Relaxed crystal structures

Ni4O2(OH)3F (P2/m), relaxed in r2SCAN+U:
{"group": "P2/m", "cell": {"a": 9.554, "b": 3.039, "c": 15.491, "beta": 100.81}, "sites": [["Ni", "1a", 0, 0, 0], ["Ni", "1g", 0.5, 0, 0.5], ["Ni", "2n", 0.253, 0.5, 0.9706], ["Ni", "2n", 0.0018, 0.5, 0.1687], ["Ni", "2m", 0.0059, 0, 0.3375], ["Ni", "2m", 0.2566, 0, 0.1398], ["Ni", "2m", 0.253, 0, 0.8008], ["Ni", "2n", 0.2598, 0.5, 0.3066], ["Ni", "2n", 0.2521, 0.5, 0.6318], ["O", "2m", 0.1248, 0, 0.9003], ["O", "2n", 0.1271, 0.5, 0.0699], ["O", "2n", 0.1235, 0.5, 0.7319], ["O", "2m", 0.1318, 0, 0.2383], ["O", "2m", 0.3636, 0, 0.6977], ["O", "2n", 0.3622, 0.5, 0.8697], ["O", "2m", 0.3643, 0, 0.0391], ["O", "2n", 0.3683, 0.5, 0.2092], ["O", "2m", 0.13, 0, 0.5747], ["O", "2n", 0.8674, 0.5, 0.6062], ["H", "2m", 0.4622, 0, 0.691], ["H", "2n", 0.4647, 0.5, 0.8795], ["H", "2m", 0.4668, 0, 0.0519], ["H", "2n", 0.4706, 0.5, 0.2265], ["H", "2m", 0.0972, 0, 0.5121], ["H", "2n", 0.8057, 0.5, 0.5492], ["F", "2n", 0.3791, 0.5, 0.5317], ["F", "2m", 0.3879, 0, 0.3754]]}

ZnNi9O4(OH)8F4 (P2/m), relaxed in r2SCAN+U:
{"group": "P2/m", "cell": {"a": 9.567, "b": 3.049, "c": 10.263, "beta": 101.02}, "sites": [["Ni", "1a", 0, 0, 0], ["Zn", "1h", 0.5, 0.5, 0.5], ["Ni", "2n", 0.2575, 0.5, 0.9535], ["Ni", "2n", 0.9951, 0.5, 0.7469], ["Ni", "2m", 0.2521, 0, 0.6989], ["Ni", "2m", 0.2588, 0, 0.2056], ["O", "2m", 0.1255, 0, 0.8509], ["O", "2n", 0.1305, 0.5, 0.1025], ["O", "2n", 0.3642, 0.5, 0.7975], ["O", "2m", 0.3669, 0, 0.0583], ["O", "2n", 0.1296, 0.5, 0.6134], ["O", "2m", 0.8682, 0, 0.663], ["H", "2n", 0.4633, 0.5, 0.7898], ["H", "2m", 0.4694, 0, 0.0817], ["H", "2n", 0.0965, 0.5, 0.5189], ["H", "2m", 0.8067, 0, 0.5767], ["F", "2m", 0.3769, 0, 0.5469], ["F", "2n", 0.3864, 0.5, 0.3092]]}

ZnNi12O6(OH)10F4 (C2/m), relaxed in r2SCAN+U:
{"group": "C2/m", "cell": {"a": 25.779, "b": 3.045, "c": 9.561, "beta": 100.88}, "sites": [["Zn", "2a", 0, 0, 0], ["Ni", "4i", 0.0982, 0, 0.4943], ["Ni", "4i", 0.5795, 0, 0.7516], ["Ni", "4i", 0.617, 0, 0.2411], ["Ni", "4i", 0.6996, 0, 0.4992], ["Ni", "4i", 0.181, 0, 0.7541], ["Ni", "4i", 0.2172, 0, 0.2438], ["O", "4i", 0.6398, 0, 0.6239], ["O", "4i", 0.158, 0, 0.3691], ["O", "4i", 0.2409, 0, 0.6264], ["O", "4i", 0.1189, 0, 0.8633], ["O", "4i", 0.6755, 0, 0.1326], ["O", "4i", 0.7222, 0, 0.8636], ["O", "4i", 0.0452, 0, 0.6295], ["O", "4i", 0.5645, 0, 0.3678], ["H", "4i", 0.1152, 0, 0.9621], ["H", "4i", 0.6651, 0, 0.0304], ["H", "4i", 0.7286, 0, 0.966], ["H", "4i", 0.0076, 0, 0.5967], ["H", "4i", 0.5302, 0, 0.3065], ["F", "4i", 0.5189, 0, 0.8771], ["F", "4i", 0.0759, 0, 0.1128]]}

CuNi12O6(OH)10F4 (C2/m), relaxed in r2SCAN+U:
{"group": "C2/m", "cell": {"a": 25.884, "b": 3.033, "c": 9.556, "beta": 99.8}, "sites": [["Cu", "2a", 0, 0, 0], ["Ni", "4i", 0.0987, 0, 0.4968], ["Ni", "4i", 0.5791, 0, 0.7539], ["Ni", "4i", 0.6189, 0, 0.2437], ["Ni", "4i", 0.6998, 0, 0.5003], ["Ni", "4i", 0.1801, 0, 0.7554], ["Ni", "4i", 0.2185, 0, 0.2449], ["O", "4i", 0.6392, 0, 0.6265], ["O", "4i", 0.1592, 0, 0.3727], ["O", "4i", 0.2402, 0, 0.6266], ["O", "4i", 0.1174, 0, 0.8651], ["O", "4i", 0.6778, 0, 0.1348], ["O", "4i", 0.7207, 0, 0.8635], ["O", "4i", 0.045, 0, 0.6332], ["O", "4i", 0.5655, 0, 0.3711], ["H", "4i", 0.113, 0, 0.964], ["H", "4i", 0.6661, 0, 0.0336], ["H", "4i", 0.7274, 0, 0.9657], ["H", "4i", 0.0078, 0, 0.5992], ["H", "4i", 0.5317, 0, 0.3104], ["F", "4i", 0.5182, 0, 0.8831], ["F", "4i", 0.0807, 0, 0.1185]]}

ZnNi12O6(OH)8F6 (C2/m), relaxed in r2SCAN+U:
{"group": "C2/m", "cell": {"a": 25.584, "b": 3.041, "c": 9.604, "beta": 101.67}, "sites": [["Zn", "2a", 0, 0, 0], ["Ni", "4i", 0.0973, 0, 0.4952], ["Ni", "4i", 0.5811, 0, 0.7542], ["Ni", "4i", 0.6148, 0, 0.2435], ["Ni", "4i", 0.6996, 0, 0.4989], ["Ni", "4i", 0.1831, 0, 0.7495], ["Ni", "4i", 0.2147, 0, 0.2405], ["O", "4i", 0.6394, 0, 0.6259], ["O", "4i", 0.1571, 0, 0.3723], ["O", "4i", 0.242, 0, 0.6268], ["F", "4i", 0.1233, 0, 0.8678], ["O", "4i", 0.6727, 0, 0.1338], ["O", "4i", 0.7229, 0, 0.8623], ["O", "4i", 0.0465, 0, 0.6359], ["O", "4i", 0.562, 0, 0.3711], ["H", "4i", 0.6566, 0, 0.0339], ["H", "4i", 0.7259, 0, 0.9639], ["H", "4i", 0.0082, 0, 0.6048], ["H", "4i", 0.5284, 0, 0.3039], ["F", "4i", 0.5231, 0, 0.8795], ["F", "4i", 0.0721, 0, 0.1243]]}

CdNi12O6(OH)10F4 (C2/m), relaxed in r2SCAN+U:
{"group": "C2/m", "cell": {"a": 26.241, "b": 3.065, "c": 9.656, "beta": 100.95}, "sites": [["Cd", "2a", 0, 0, 0], ["Ni", "4i", 0.1008, 0, 0.4899], ["Ni", "4i", 0.5817, 0, 0.743], ["Ni", "4i", 0.621, 0, 0.2418], ["Ni", "4i", 0.7006, 0, 0.4985], ["Ni", "4i", 0.1813, 0, 0.75], ["Ni", "4i", 0.2188, 0, 0.2456], ["O", "4i", 0.6415, 0, 0.6199], ["O", "4i", 0.1604, 0, 0.3686], ["O", "4i", 0.2407, 0, 0.625], ["O", "4i", 0.1198, 0, 0.8557], ["O", "4i", 0.6786, 0, 0.1346], ["O", "4i", 0.7213, 0, 0.8593], ["O", "4i", 0.0483, 0, 0.6218], ["O", "4i", 0.5685, 0, 0.3648], ["H", "4i", 0.1174, 0, 0.9544], ["H", "4i", 0.6676, 0, 0.0336], ["H", "4i", 0.7283, 0, 0.9608], ["H", "4i", 0.0112, 0, 0.5939], ["H", "4i", 0.534, 0, 0.3077], ["F", "4i", 0.5196, 0, 0.8534], ["F", "4i", 0.0824, 0, 0.1133]]}

ZnNi12O6(OH)10F4 (Cm), relaxed in r2SCAN+U:
{"group": "Cm", "cell": {"a": 25.821, "b": 3.043, "c": 9.567, "beta": 101.15}, "sites": [["Ni", "2a", 0, 0, 0], ["Ni", "2a", 0.0994, 0, 0.4912], ["Ni", "2a", 0.9027, 0, 0.5043], ["Zn", "2a", 0.5798, 0, 0.7507], ["Ni", "2a", 0.4212, 0, 0.2467], ["Ni", "2a", 0.6176, 0, 0.2374], ["Ni", "2a", 0.384, 0, 0.7577], ["Ni", "2a", 0.7008, 0, 0.4955], ["Ni", "2a", 0.3014, 0, 0.4984], ["Ni", "2a", 0.1823, 0, 0.7499], ["Ni", "2a", 0.8198, 0, 0.2438], ["Ni", "2a", 0.2179, 0, 0.2407], ["Ni", "2a", 0.7839, 0, 0.7536], ["O", "2a", 0.6418, 0, 0.6189], ["O", "2a", 0.3611, 0, 0.3743], ["O", "2a", 0.1588, 0, 0.3647], ["O", "2a", 0.843, 0, 0.6291], ["O", "2a", 0.2422, 0, 0.6236], ["O", "2a", 0.76, 0, 0.3707], ["O", "2a", 0.1202, 0, 0.8625], ["O", "2a", 0.8817, 0, 0.1347], ["O", "2a", 0.676, 0, 0.1293], ["O", "2a", 0.3255, 0, 0.8654], ["O", "2a", 0.7232, 0, 0.8603], ["O", "2a", 0.2785, 0, 0.1339], ["O", "2a", 0.0456, 0, 0.6259], ["O", "2a", 0.9556, 0, 0.3689], ["O", "2a", 0.5654, 0, 0.3647], ["O", "2a", 0.4363, 0, 0.6314], ["H", "2a", 0.1164, 0, 0.9612], ["H", "2a", 0.8855, 0, 0.0362], ["H", "2a", 0.6661, 0, 0.0269], ["H", "2a", 0.3359, 0, 0.9677], ["H", "2a", 0.7297, 0, 0.9628], ["H", "2a", 0.2723, 0, 0.0314], ["H", "2a", 0.008, 0, 0.5907], ["H", "2a", 0.9933, 0, 0.3994], ["H", "2a", 0.5311, 0, 0.303], ["H", "2a", 0.4704, 0, 0.694], ["F", "2a", 0.518, 0, 0.8792], ["F", "2a", 0.4815, 0, 0.1214], ["F", "2a", 0.0756, 0, 0.1098], ["F", "2a", 0.925, 0, 0.8869]]}

ZnNi12O6(OH)10F4 (C2/m), relaxed in r2SCAN+U:
{"group": "C2/m", "cell": {"a": 24.318, "b": 3.044, "c": 10.252, "beta": 103.05}, "sites": [["Zn", "2a", 0, 0, 0], ["Ni", "4i", 0.6989, 0, 0.5186], ["Ni", "4i", 0.1997, 0, 0.7682], ["Ni", "4i", 0.197, 0, 0.2671], ["Ni", "4i", 0.0959, 0, 0.5544], ["Ni", "4i", 0.5982, 0, 0.8097], ["Ni", "4i", 0.5959, 0, 0.303], ["O", "4i", 0.648, 0, 0.6612], ["O", "4i", 0.1467, 0, 0.4109], ["O", "4i", 0.2508, 0, 0.6243], ["O", "4i", 0.0537, 0, 0.7073], ["O", "4i", 0.5526, 0, 0.4457], ["O", "4i", 0.1469, 0, 0.8998], ["O", "4i", 0.6468, 0, 0.1768], ["O", "4i", 0.2508, 0, 0.1422], ["H", "4i", 0.0144, 0, 0.7119], ["H", "4i", 0.512, 0, 0.4187], ["H", "4i", 0.1592, 0, 0.9958], ["H", "4i", 0.6223, 0, 0.0884], ["H", "4i", 0.2367, 0, 0.0468], ["F", "4i", 0.5489, 0, 0.9576], ["F", "4i", 0.0454, 0, 0.1945]]}
